Relaxed structures: Pm-3m NbIr3(110) on Pnma YScO3(100)

2 cells of NbIr3(110) on 1 of YScO3(100), with [1-10] along [001]; the film is strained by +1.5% and −1.5% in the plane and +0.0% along its normal. The learned potential PET-MAD placed the film on the substrate, for up to three pairs of terminations. DFT then relaxed up to 6 Å on each side of the interface, with the rest of the substrate held and the rest of the film rigid, and the same atoms of each slab alone.

The interface (30 Ir, 10 Nb, 42 O, 14 Sc and 14 Y atoms), relaxed in r2SCAN+rVV10:
110
Lattice="5.4169 0 0 0 7.8883 0 0 0 46.08" pbc="T T F"
O 3.432 0.138 6.633
O 3.432 3.809 6.632
O 0.574 1.974 7.08
Y 2.796 5.918 7.306
Sc 5.248 0.116 7.489
Sc 5.247 3.831 7.488
Y 2.654 1.975 7.643
O 4.911 5.918 7.643
O 1.573 4.487 8.588
O 1.574 7.346 8.588
O 4.4 0.506 9.237
O 4.399 3.435 9.235
O 1.989 1.973 9.91
Y 0.148 5.917 9.904
Sc 2.673 0.02 10.273
Sc 2.672 3.925 10.273
O 3.386 5.917 10.52
Y 5.303 1.973 10.664
O 1.044 4.484 11.418
O 1.046 7.349 11.419
O 3.734 0.532 12.03
O 3.734 3.413 12.03
O 0.702 1.972 12.805
Y 2.606 5.916 12.768
Sc 0 0 13.131
Sc 0 3.944 13.131
Y 2.811 1.972 13.495
O 4.715 5.916 13.457
O 1.683 4.476 14.233
O 1.683 7.357 14.233
O 4.392 0.532 14.887
O 4.392 3.413 14.887
Y 0.102 5.916 15.625
O 2.006 1.972 15.663
Sc 2.708 0 15.989
Sc 2.708 3.944 15.989
O 3.41 5.916 16.315
Y 5.314 1.972 16.353
O 1.025 4.476 17.09
O 1.025 7.357 17.09
O 3.734 0.532 17.744
O 3.734 3.413 17.744
O 0.702 1.972 18.52
Y 2.606 5.916 18.482
Sc 0 0 18.846
Sc 0 3.944 18.846
Y 2.811 1.972 19.21
O 4.715 5.916 19.172
O 1.683 4.476 19.948
O 1.683 7.357 19.948
O 4.384 0.535 20.588
O 4.384 3.409 20.588
Y 0.1 5.917 21.35
O 2.011 1.972 21.395
Sc 2.708 0.009 21.681
Sc 2.708 3.936 21.681
O 3.384 5.917 21.986
Y 5.3 1.972 22.086
O 1.033 4.457 22.791
O 1.033 7.377 22.791
O 3.772 0.542 23.435
O 3.772 3.403 23.435
Y 2.653 5.918 24.123
O 0.61 1.973 24.249
Sc 5.41 4.011 24.562
Sc 5.409 7.823 24.562
O 4.747 5.917 24.653
Y 2.708 1.973 24.818
O 1.905 4.18 25.379
O 1.905 7.655 25.379
Nb 1.777 4.038 27.328
Nb 1.777 7.799 27.328
Ir 4.512 3.984 27.378
Ir 4.512 7.853 27.378
Ir 3.108 1.974 28.401
Ir 0.433 1.974 28.517
Ir 0.438 5.919 28.6
Ir 3.141 5.919 28.581
Ir 1.8 0.016 30.033
Nb 4.507 0.041 30.02
Ir 1.8 3.933 30.033
Nb 4.507 3.908 30.02
Ir 0.449 1.974 31.361
Ir 3.149 1.975 31.366
Ir 0.443 5.919 31.368
Ir 3.155 5.919 31.37
Nb 1.803 0.002 32.739
Ir 4.511 0.003 32.739
Nb 1.803 3.946 32.739
Ir 4.511 3.947 32.739
Ir 0.449 1.974 34.112
Ir 3.157 1.973 34.114
Ir 0.449 5.918 34.112
Ir 3.157 5.918 34.114
Ir 1.803 0.003 35.474
Nb 4.511 0.004 35.506
Ir 1.803 3.947 35.474
Nb 4.511 3.948 35.506
Ir 0.454 1.971 36.837
Ir 3.155 1.974 36.838
Ir 0.454 5.915 36.837
Ir 3.155 5.918 36.838
Ir 4.513 0.002 38.188
Ir 4.513 3.946 38.188
Nb 1.804 0.005 38.307
Nb 1.804 3.949 38.307
Ir 0.47 1.974 39.461
Ir 3.146 1.972 39.461
Ir 0.47 5.918 39.461
Ir 3.146 5.916 39.461

The strained slab of Pm-3m NbIr3(110) alone (30 Ir and 10 Nb atoms), relaxed in r2SCAN+rVV10:
40
Lattice="5.4169 0 0 0 7.8883 0 0 0 25.6" pbc="T T F"
Nb 1.763 0.009 6.778
Ir 4.472 0.008 6.775
Nb 1.763 3.953 6.778
Ir 4.472 3.953 6.775
Ir 0.417 1.98 7.893
Ir 3.109 1.98 7.893
Ir 0.417 5.925 7.893
Ir 3.109 5.925 7.893
Ir 1.763 0.009 9.346
Ir 1.763 3.953 9.346
Nb 4.471 0.009 9.391
Nb 4.472 3.953 9.391
Ir 0.412 1.981 10.734
Ir 3.114 1.981 10.734
Ir 0.412 5.925 10.734
Ir 3.114 5.925 10.734
Nb 1.764 0.008 12.118
Ir 4.471 0.009 12.118
Nb 1.764 3.952 12.118
Ir 4.471 3.954 12.118
Ir 0.409 1.98 13.491
Ir 3.118 1.98 13.493
Ir 0.409 5.924 13.491
Ir 3.118 5.924 13.493
Ir 1.763 0.009 14.853
Nb 4.472 0.01 14.885
Ir 1.763 3.953 14.853
Nb 4.472 3.954 14.885
Ir 0.415 1.977 16.216
Ir 3.115 1.98 16.217
Ir 0.415 5.921 16.216
Ir 3.115 5.924 16.217
Ir 4.474 0.008 17.567
Ir 4.474 3.952 17.567
Nb 1.765 0.011 17.686
Nb 1.765 3.955 17.686
Ir 0.431 1.98 18.84
Ir 3.107 1.978 18.84
Ir 0.431 5.925 18.84
Ir 3.107 5.922 18.84

The interface (30 Ir, 10 Nb, 42 O, 14 Sc and 14 Y atoms), relaxed in r2SCAN+rVV10:
110
Lattice="5.4169 0 0 0 7.8883 0 0 0 46.08" pbc="T T F"
O 3.432 0.138 6.697
O 3.432 3.809 6.696
O 0.574 1.974 7.144
Y 2.796 5.918 7.37
Sc 5.248 0.116 7.553
Sc 5.247 3.831 7.552
Y 2.654 1.975 7.707
O 4.911 5.918 7.707
O 1.573 4.487 8.652
O 1.574 7.346 8.652
O 4.4 0.506 9.301
O 4.399 3.435 9.299
O 1.989 1.973 9.974
Y 0.148 5.917 9.968
Sc 2.673 0.02 10.337
Sc 2.672 3.925 10.337
O 3.386 5.917 10.584
Y 5.303 1.973 10.727
O 1.044 4.484 11.482
O 1.046 7.349 11.483
O 3.734 0.532 12.094
O 3.734 3.413 12.094
Y 2.606 5.916 12.831
O 0.702 1.972 12.869
Sc 0 0 13.195
Sc 0 3.944 13.195
O 4.715 5.916 13.521
Y 2.811 1.972 13.559
O 1.683 4.476 14.297
O 1.683 7.357 14.297
O 4.392 0.532 14.951
O 4.392 3.413 14.951
O 2.006 1.972 15.727
Y 0.102 5.916 15.689
Sc 2.708 0 16.053
Sc 2.708 3.944 16.053
Y 5.314 1.972 16.416
O 3.41 5.916 16.378
O 1.025 4.476 17.154
O 1.025 7.357 17.154
O 3.734 0.532 17.808
O 3.734 3.413 17.808
Y 2.606 5.916 18.546
O 0.702 1.972 18.584
Sc 0 0 18.91
Sc 0 3.944 18.91
O 4.715 5.916 19.236
Y 2.811 1.972 19.274
O 1.683 4.476 20.012
O 1.683 7.357 20.012
O 4.376 0.55 20.633
O 4.381 3.43 20.646
Y 0.124 5.891 21.388
O 2.03 1.971 21.481
Sc 2.714 3.936 21.758
Sc 2.734 7.879 21.756
Y 5.295 1.998 22.131
O 3.436 5.909 22.096
O 1.045 7.317 22.843
O 1.035 4.469 22.885
O 3.848 0.553 23.447
O 3.816 3.444 23.494
Y 2.682 5.819 24.23
O 0.628 1.949 24.269
Sc 0.088 7.839 24.572
Sc 0.032 3.955 24.722
Y 2.731 1.942 24.836
O 4.719 5.976 25.087
O 1.98 7.613 25.343
O 1.935 4.083 25.415
Ir 4.428 7.01 27.206
Ir 4.398 3.118 27.289
Ir 1.674 3.275 27.28
Ir 1.746 7.118 27.279
Nb 0.321 1.197 28.435
Nb 0.334 5.181 28.528
Ir 3.035 1.178 28.565
Ir 3.059 5.115 28.602
Ir 1.688 3.131 29.948
Ir 4.404 7.111 29.918
Ir 4.383 3.142 30.002
Ir 1.686 7.098 29.952
Ir 0.341 1.173 31.312
Nb 3.047 1.178 31.263
Ir 0.339 5.13 31.307
Nb 3.046 5.131 31.263
Ir 1.702 3.153 32.672
Ir 4.41 3.152 32.675
Ir 1.702 7.097 32.672
Ir 4.41 7.096 32.675
Nb 0.348 1.181 34.048
Ir 3.056 1.182 34.048
Nb 0.348 5.125 34.048
Ir 3.056 5.126 34.048
Ir 1.698 3.151 35.419
Ir 4.413 3.151 35.418
Ir 1.698 7.095 35.419
Ir 4.413 7.095 35.418
Ir 0.347 1.18 36.813
Nb 3.055 1.18 36.787
Ir 0.347 5.125 36.813
Nb 3.055 5.124 36.787
Ir 1.696 3.15 38.249
Ir 4.415 3.15 38.246
Ir 1.696 7.094 38.249
Ir 4.415 7.095 38.246
Nb 0.347 1.178 39.403
Ir 3.057 1.179 39.382
Nb 0.347 5.123 39.403
Ir 3.057 5.124 39.382

The strained slab of Pm-3m NbIr3(110) alone (30 Ir and 10 Nb atoms), relaxed in r2SCAN+rVV10:
40
Lattice="5.4169 0 0 0 7.8883 0 0 0 25.6" pbc="T T F"
Ir 1.695 3.125 6.754
Ir 4.449 3.125 6.754
Ir 1.695 7.069 6.754
Ir 4.449 7.069 6.754
Nb 0.363 1.153 7.937
Nb 0.363 5.097 7.937
Ir 3.071 1.153 8.02
Ir 3.071 5.097 8.02
Ir 1.721 3.125 9.4
Ir 4.421 3.125 9.401
Ir 1.721 7.069 9.4
Ir 4.421 7.069 9.401
Nb 3.071 1.153 10.725
Nb 3.071 5.097 10.725
Ir 0.363 1.153 10.755
Ir 0.363 5.097 10.755
Ir 1.717 3.125 12.108
Ir 4.426 3.124 12.11
Ir 1.717 7.069 12.108
Ir 4.426 7.069 12.11
Nb 0.363 1.153 13.483
Ir 3.071 1.154 13.484
Nb 0.363 5.097 13.483
Ir 3.071 5.099 13.484
Ir 1.714 3.123 14.854
Ir 4.429 3.123 14.854
Ir 1.714 7.067 14.854
Ir 4.429 7.067 14.854
Ir 0.362 1.153 16.248
Nb 3.071 1.152 16.222
Ir 0.362 5.097 16.248
Nb 3.071 5.096 16.222
Ir 1.712 3.123 17.684
Ir 4.43 3.123 17.681
Ir 1.712 7.067 17.684
Ir 4.43 7.067 17.681
Nb 0.363 1.151 18.838
Ir 3.073 1.152 18.817
Nb 0.363 5.095 18.838
Ir 3.073 5.096 18.817
